Relaxed point defects in WCoB (Pnma)

Each is one defect in a periodic cell, named by the atoms that it adds and removes. Nearby atoms may have rearranged, and its site needn't be the most stable one. Unless it was free, the lattice is the bulk crystal's, which may come from another functional.

One B vacancy (B23Co24W24), relaxed in r2SCAN:
71
Lattice="5.6956 -3.232 -6.5721 11.3912 -6.464 0 0 -9.696 0" pbc="T T T"
Co 13.42 -16.886 -6.185
Co 13.422 -13.817 -6.186
Co 7.727 -13.73 -6.19
Co 7.737 -10.51 -6.193
Co 13.424 -10.504 -6.191
Co 7.729 -7.272 -6.186
B 9.845 -13.738 -5.75
B 15.535 -10.504 -5.757
B 15.558 -16.964 -5.741
B 15.561 -13.739 -5.737
B 9.855 -10.504 -5.749
B 9.841 -7.27 -5.745
W 11.535 -15.354 -5.425
W 5.846 -12.12 -5.43
W 11.546 -12.131 -5.421
W 5.854 -8.889 -5.416
W 11.543 -8.876 -5.42
W 5.847 -5.655 -5.423
W 14.384 -12.141 -4.452
W 14.382 -8.869 -4.455
W 14.396 -15.35 -4.441
W 8.697 -12.12 -4.432
W 8.693 -8.894 -4.431
W 8.687 -5.65 -4.426
B 12.688 -13.744 -4.091
B 7.001 -10.507 -4.112
B 12.694 -10.503 -4.112
B 7.001 -7.27 -4.097
B 12.691 -7.264 -4.092
B 6.996 -4.039 -4.117
Co 10.575 -13.737 -3.662
Co 4.881 -10.499 -3.675
Co 10.577 -10.507 -3.669
Co 4.887 -7.272 -3.66
Co 10.572 -7.267 -3.661
Co 4.864 -4.044 -3.687
Co 12.205 -15.353 -2.898
Co 6.492 -12.125 -2.929
Co 12.205 -12.119 -2.905
Co 6.511 -8.892 -2.898
Co 12.2 -8.887 -2.903
Co 6.503 -5.646 -2.901
B 10.064 -15.34 -2.455
B 4.4 -12.119 -2.471
B 10.078 -12.12 -2.46
B 10.067 -8.898 -2.46
B 4.396 -5.648 -2.459
B 4.405 -8.897 -2.449
W 8.369 -13.701 -2.125
W 2.7 -10.507 -2.139
W 8.374 -10.537 -2.126
W 2.703 -7.273 -2.138
W 8.383 -7.271 -2.127
W 2.698 -4.036 -2.144
W 11.247 -13.735 -1.151
W 11.247 -10.502 -1.152
W 5.551 -10.537 -1.145
W 5.553 -7.271 -1.145
W 11.23 -7.274 -1.148
W 5.546 -4.008 -1.147
B 1.543 -8.891 -0.829
B 7.24 -8.927 -0.809
B 1.547 -5.656 -0.824
B 7.238 -5.616 -0.808
B 1.544 -2.421 -0.823
Co 9.395 -12.119 -0.397
Co 3.667 -8.889 -0.386
Co 9.347 -8.901 -0.386
Co 3.665 -5.654 -0.385
Co 9.346 -5.643 -0.388
Co 3.643 -2.423 -0.38
